Relaxed structures from a DFT study of gaseous La(OMe)3; name: trimethoxolanthanum

They can include metastable forms and fragments. An ion may have rearranged or come apart. Learned potentials proposed many of the starting structures.

The neutral form of La(OMe)3 (3 C, 9 H, 1 La and 3 O atoms, singlet), relaxed in ωB97X-D3(BJ):
16
pbc="F F F"
La -0.318 -0.564 -0.34
C 2.082 0.556 -2.749
O 1.127 0.051 -1.87
H 1.77 1.529 -3.177
H 2.257 -0.135 -3.597
H 3.057 0.712 -2.248
C 1.042 -2.098 2.596
O 0.482 -1.582 1.429
H 0.758 -3.158 2.746
H 0.708 -1.539 3.492
H 2.149 -2.055 2.572
C -3.046 1.68 0.236
O -2.047 0.745 -0.028
H -2.996 2.541 -0.46
H -4.055 1.235 0.134
H -2.969 2.082 1.265

The cation of La(OMe)3 (3 C, 9 H, 1 La and 3 O atoms, charge +1, doublet), relaxed in ωB97X-D3(BJ):
16
pbc="F F F"
La -0.563 -1.445 -0.745
C 1.759 0.538 -2.459
O 0.725 -0.248 -1.903
H 1.337 1.42 -2.969
H 2.33 -0.048 -3.198
H 2.453 0.882 -1.674
C 0.943 -1.767 2.401
O 0.212 -1.716 1.193
H 1.398 -2.762 2.531
H 0.278 -1.575 3.259
H 1.747 -1.012 2.402
C -2.528 1.571 0.297
O -2.311 0.349 -0.273
H -2.411 2.296 -0.552
H -3.579 1.684 0.621
H -1.787 1.835 1.069

The anion of La(OMe)3 (3 C, 9 H, 1 La and 3 O atoms, charge -1, doublet), relaxed in ωB97X-D3(BJ):
16
pbc="F F F"
La -0.56 -0.974 -0.586
C 2.001 0.537 -2.616
O 1.007 -0.1 -1.903
H 1.708 1.567 -2.92
H 2.261 -0.008 -3.55
H 2.943 0.635 -2.032
C 1.013 -1.959 2.498
O 0.382 -1.669 1.307
H 0.879 -3.022 2.794
H 0.627 -1.344 3.341
H 2.11 -1.778 2.45
C -2.888 1.641 0.25
O -2.063 0.595 -0.108
H -2.673 2.566 -0.331
H -3.961 1.403 0.082
H -2.787 1.911 1.325
